Relaxed structures: Pm-3m CsAu(110) on P21/c As2Se3(010)

2 cells of CsAu(110) on 1 of As2Se3(010), with [001] along [100]; the film is strained by +2.6% and +1.5% in the plane and −1.3% along its normal. The learned potential PET-MAD placed the film on the substrate, for up to three pairs of terminations. DFT then relaxed up to 6 Å on each side of the interface, with the rest of the substrate held and the rest of the film rigid, and the same atoms of each slab alone.

The interface (20 As, 16 Au, 16 Cs and 30 Se atoms), relaxed in r2SCAN+rVV10:
82
Lattice="4.3063 0 0 -0.1093 12.1222 0 0 0 60.48" pbc="T T F"
Se 2.314 10.37 7.215
Se 2.379 4.961 7.371
As 3.853 12.05 8.065
As 3.94 3.297 8.207
Se 0.331 7.639 8.264
Se 2.532 1.573 9.204
As 1.745 9.346 9.298
As 1.745 6.024 9.417
Se 0.171 11.004 10.122
Se 0.216 4.325 10.299
Se 4.123 7.921 12.199
Se 4.177 1.185 12.484
As 2.615 6.195 13.047
As 2.608 2.859 13.265
Se 1.805 10.65 13.311
Se 4.013 4.589 14.272
As 0.4 8.92 14.318
As 0.517 0.134 14.537
Se 1.97 7.246 15.099
Se 2.025 1.86 15.384
Se 2.172 10.262 17.19
Se 2.227 4.877 17.475
As 3.68 11.988 18.038
As 3.797 3.203 18.256
Se 0.184 7.533 18.302
Se 2.391 1.472 19.263
As 1.589 9.264 19.309
As 1.582 5.927 19.528
Se 0.02 10.938 20.09
Se 0.074 4.201 20.375
Se 4.123 7.921 22.181
Se 4.177 1.185 22.466
As 2.615 6.195 23.029
As 2.608 2.859 23.247
Se 1.805 10.65 23.293
Se 4.013 4.589 24.254
As 0.4 8.92 24.3
As 0.517 0.134 24.519
Se 1.97 7.246 25.081
Se 2.025 1.86 25.366
Se 2.512 10.148 27.362
Se 2.568 4.974 27.502
As 4.022 11.929 27.998
As 4.126 3.235 28.085
Se 0.537 7.547 28.714
Se 2.721 1.488 29.096
As 1.975 9.345 29.588
As 1.995 5.792 29.687
Se 0.411 11.081 30.227
Se 0.466 4.039 30.347
Cs 3.881 7.488 32.513
Cs 3.843 1.448 32.663
Au 1.673 10.388 32.67
Au 1.717 4.619 32.829
Au 1.721 7.426 35.47
Au 1.743 1.371 35.553
Cs 3.889 4.44 35.643
Cs 3.841 10.438 35.587
Cs 3.917 1.372 38.494
Au 1.736 4.402 38.494
Cs 3.862 7.433 38.494
Au 1.681 10.463 38.494
Au 1.763 1.372 41.433
Cs 3.889 4.402 41.433
Au 1.709 7.433 41.433
Cs 3.835 10.463 41.433
Cs 3.917 1.372 44.372
Au 1.736 4.402 44.372
Cs 3.862 7.433 44.372
Au 1.681 10.463 44.372
Au 1.763 1.372 47.311
Cs 3.889 4.402 47.311
Au 1.709 7.433 47.311
Cs 3.835 10.463 47.311
Cs 3.917 1.373 50.201
Cs 3.863 7.434 50.201
Au 1.73 4.406 50.297
Au 1.676 10.467 50.297
Au 1.763 1.368 53.04
Au 1.708 7.429 53.04
Cs 3.892 4.401 53.217
Cs 3.837 10.462 53.217

The strained slab of Pm-3m CsAu(110) alone (16 Au and 16 Cs atoms), relaxed in r2SCAN+rVV10:
32
Lattice="4.3063 0 0 -0.1093 12.1222 0 0 0 34.56" pbc="T T F"
Cs 3.94 1.351 6.966
Cs 3.886 7.412 6.966
Au 1.755 4.38 7.139
Au 1.701 10.441 7.139
Au 1.78 1.35 9.887
Au 1.726 7.411 9.887
Cs 3.912 4.38 9.978
Cs 3.857 10.441 9.978
Cs 3.939 1.351 12.871
Au 1.759 4.381 12.871
Cs 3.885 7.412 12.871
Au 1.704 10.442 12.871
Au 1.786 1.351 15.81
Cs 3.912 4.381 15.81
Au 1.731 7.412 15.81
Cs 3.857 10.442 15.81
Cs 3.939 1.351 18.749
Au 1.759 4.381 18.749
Cs 3.885 7.412 18.749
Au 1.704 10.442 18.749
Au 1.786 1.351 21.688
Cs 3.912 4.381 21.688
Au 1.731 7.412 21.688
Cs 3.857 10.442 21.688
Cs 3.94 1.352 24.578
Cs 3.885 7.413 24.578
Au 1.753 4.384 24.674
Au 1.698 10.445 24.674
Au 1.785 1.347 27.417
Au 1.731 7.408 27.417
Cs 3.914 4.38 27.594
Cs 3.86 10.441 27.594
